Relaxed structures: KYRuH6

One point defect at a time was put into KYRuH6: H interstitial; O interstitial. The perfect cell has 36 atoms. Its lattice was held, and the atoms relaxed.

KYRuH6 (F-43m), relaxed in PBEsol:
{"group": "F-43m", "cell": {"a": 7.221}, "sites": [["H", "24g", 0.0131, 0.25, 0.25], ["K", "4a", 0, 0, 0], ["Ru", "4c", 0.25, 0.25, 0.25], ["Y", "4b", 0, 0, 0.5]]}

A neutral H interstitial in KYRuH6 (F-43m), 36-atom cell, relaxed in r2SCAN:
37
Lattice="-7.2857 0 0 0 0 7.2857 0 7.2857 0" pbc="T T T"
H -5.551 5.452 0.078
K -0.088 7.275 0.089
H -2.227 0.228 1.415
H -0.326 2.13 1.415
H -3.667 1.865 1.682
Ru -1.975 1.877 1.668
H -1.962 3.57 1.681
H -5.524 3.701 1.752
H -7.217 5.394 1.837
Ru -5.508 5.409 1.793
H -3.799 5.425 1.752
H -5.492 7.118 1.836
H -1.03 0.932 2.613
H -2.226 2.128 3.317
H -5.448 5.349 3.513
K -0.088 3.455 3.555
Y -3.786 3.687 3.624
K -3.553 7.275 3.554
H -5.493 1.707 3.712
H -1.806 5.394 3.712
Y -7.034 6.936 3.895
H -7.217 1.708 5.436
Ru -5.508 1.751 5.421
H -3.799 1.792 5.404
H -5.551 3.466 5.377
H -1.891 3.701 5.405
Ru -1.85 5.409 5.421
H -3.565 5.453 5.377
H -1.807 7.118 5.436
H -5.447 0.031 5.481
H -0.13 5.349 5.481
H -5.524 1.793 7.129
Y -0.019 3.687 7.143
H -1.892 5.425 7.129
Y -3.786 7.205 7.143
K -3.752 3.653 7.177
H -1.962 1.865 7.261

A neutral H interstitial in KYRuH6 (F-43m), 36-atom cell, relaxed in PBEsol:
37
Lattice="-7.2209 0 0 0 0 7.2209 0 7.2209 0" pbc="T T T"
H -5.506 5.409 0.063
K -0.083 7.206 0.082
H -2.187 0.207 1.424
H -0.306 2.09 1.423
H -3.659 1.843 1.67
Ru -1.958 1.86 1.653
H -1.941 3.561 1.671
H -5.48 3.652 1.73
H -3.749 5.383 1.73
H -7.172 5.345 1.824
Ru -5.461 5.363 1.778
H -5.443 7.075 1.824
H -1.027 0.931 2.58
H -2.186 2.089 3.306
K -0.083 3.431 3.527
H -5.397 5.299 3.5
K -3.529 7.206 3.528
Y -3.75 3.653 3.583
H -5.443 1.689 3.659
H -1.787 5.345 3.659
Y -6.972 6.874 3.859
H -5.506 3.45 5.325
H -3.548 5.409 5.325
H -5.397 0.013 5.435
H -7.172 1.689 5.389
Ru -5.461 1.735 5.37
H -3.749 1.783 5.351
H -1.88 3.652 5.351
H -0.111 5.299 5.435
Ru -1.832 5.363 5.37
H -1.786 7.075 5.389
H -5.48 1.783 7.082
K -3.724 3.626 7.108
Y -0.027 3.654 7.08
H -1.88 5.383 7.082
Y -3.751 7.151 7.081
H -1.941 1.842 7.173

A neutral O interstitial in KYRuH6 (F-43m), 36-atom cell, relaxed in r2SCAN:
37
Lattice="-7.2857 0 0 0 0 7.2857 0 7.2857 0" pbc="T T T"
K -3.637 3.632 0.015
H -1.803 1.81 0.093
H -5.446 5.522 0.103
H -0.06 1.777 1.75
H -1.775 0.094 1.821
Ru -1.703 1.802 1.806
H -1.672 3.517 1.759
H -5.589 3.855 1.752
Ru -5.472 5.532 1.811
H -3.76 5.478 1.8
H -7.176 5.558 1.839
H -5.437 7.255 1.823
H -4.646 1.522 1.962
O -3.853 2.078 2.021
H -1.651 1.771 3.516
H -5.469 5.506 3.522
K -3.594 0.014 3.645
Y -0.006 0.001 3.642
Y -3.745 3.625 3.604
K -0.023 3.675 3.64
H -5.594 1.768 3.782
H -1.847 5.462 3.773
H -3.772 1.823 5.443
H -5.461 0.118 5.471
H -7.19 1.849 5.501
Ru -5.486 1.826 5.472
H -5.48 3.537 5.462
H -1.842 3.769 5.472
H -3.543 5.502 5.503
Ru -1.833 5.477 5.481
H -0.126 5.453 5.46
H -1.817 7.188 5.473
H -5.465 1.843 7.175
H -1.819 5.471 7.19
Y -3.614 7.249 7.214
Y -0.017 3.648 7.262
K -7.276 7.279 7.257

A neutral O interstitial in KYRuH6 (F-43m), 36-atom cell, relaxed in PBEsol:
37
Lattice="-7.2209 0 0 0 0 7.2209 0 7.2209 0" pbc="T T T"
H -1.752 1.812 0.088
H -5.398 5.484 0.094
H -5.501 3.792 1.731
H -1.719 0.077 1.829
Ru -1.719 1.785 1.807
H -0.072 1.807 1.787
O -3.872 1.934 1.814
H -1.733 3.503 1.766
H -3.709 5.439 1.786
H -7.128 5.477 1.81
Ru -5.422 5.473 1.803
H -5.454 7.192 1.871
H -4.623 1.326 2.043
H -1.706 1.768 3.516
Y -3.711 3.52 3.476
H -5.42 5.428 3.512
K -0.038 3.645 3.599
K -3.55 7.181 3.648
Y -0.007 7.211 3.642
H -5.505 1.759 3.68
H -1.797 5.426 3.745
H -5.414 0.114 5.407
H -7.14 1.83 5.402
Ru -5.434 1.823 5.381
H -3.719 1.822 5.377
H -5.428 3.533 5.366
H -1.789 3.738 5.444
H -0.073 5.422 5.429
Ru -1.786 5.446 5.456
H -3.491 5.479 5.486
H -1.79 7.161 5.454
H -5.457 1.876 7.073
K -7.195 0.026 7.211
Y -3.584 0.062 7.212
K -3.612 3.63 7.19
Y -0.019 3.655 7.183
H -1.788 5.446 7.167
